Relaxed surfaces of CdSrFeGaO5 (P212121)

Miller indices refer to the conventional cell with roughly a = 5.5 Å, b = 14.8 Å, c = 5.7 Å. A slab's termination, or an adsorbate's site, needn't be the most stable one. Unless it was free, the lattice is the bulk crystal's, which may come from another functional.

A (001) slab (8 Cd, 8 Fe, 8 Ga, 40 O and 8 Sr atoms), relaxed in r2SCAN+U with the first 20 atoms held:
72
Lattice="5.4811 0 0 0 14.8745 0 0 0 26.5084" pbc="T T F"
O 4.266 14.866 6.569
O 4.348 7.153 6.946
O 4.803 3.912 7.06
Sr 0.051 9.112 7.15
O 2.739 9.424 7.274
O 3.151 12.557 7.517
Ga 3.136 3.953 7.637
Cd 5.368 13.224 7.62
Sr 0.021 1.729 7.723
Fe 2.93 14.483 7.728
Cd 0.201 5.712 7.881
Fe 2.94 7.571 8.045
O 2.407 2.403 8.131
O 2.399 5.501 8.164
Ga 2.518 10.993 8.16
O 0.62 11.22 8.389
O 1.279 14.581 8.653
O 1.158 7.725 8.908
O 3.995 14.762 9.309
O 3.864 7.859 9.683
O 3.368 10.96 9.843
Ga 5.236 11.118 10.084
Cd 2.753 1.705 10.249
O 5.066 2.197 10.224
O 5.383 5.42 10.164
Fe 0.091 7.543 10.485
Fe 5.398 0.102 10.569
Sr 2.86 5.769 10.655
Sr 2.634 13.225 10.683
O 0.096 12.753 10.85
Ga 0.14 3.786 10.951
Cd 2.577 9.21 10.957
O 0.301 9.626 10.959
O 1.954 3.541 11.406
O 1.497 0.378 11.568
O 1.466 7.37 11.885
O 4.208 0.066 12.127
O 4.238 7.061 12.441
O 4.695 3.898 12.604
Ga 2.881 3.652 13.059
O 3.044 12.687 13.058
Cd 5.32 13.103 13.054
O 2.835 9.558 13.162
Sr 5.375 9.089 13.334
Sr 0.123 1.67 13.351
Fe 2.66 7.335 13.441
Fe 2.834 14.769 13.533
O 2.646 2.018 13.845
O 2.324 5.242 13.785
Cd 0.013 5.735 13.765
Ga 2.498 11.192 13.93
O 0.63 11.355 14.168
O 1.125 14.454 14.328
O 1.257 7.549 14.703
O 3.898 14.586 15.11
O 4.021 7.726 15.359
O 3.363 11.09 15.625
O 5.144 1.939 15.838
O 5.158 5.042 15.887
Ga 5.263 11.319 15.853
Fe 0.203 14.741 15.968
Cd 2.946 1.724 16.13
Sr 2.763 5.707 16.29
Fe 0.191 7.825 16.284
Ga 0.399 3.484 16.372
Cd 2.633 9.088 16.395
O 0.41 9.75 16.488
O 0.008 12.887 16.738
O 2.066 3.523 16.949
Sr 2.791 13.199 16.864
O 1.609 0.286 17.066
O 1.53 7.446 17.443
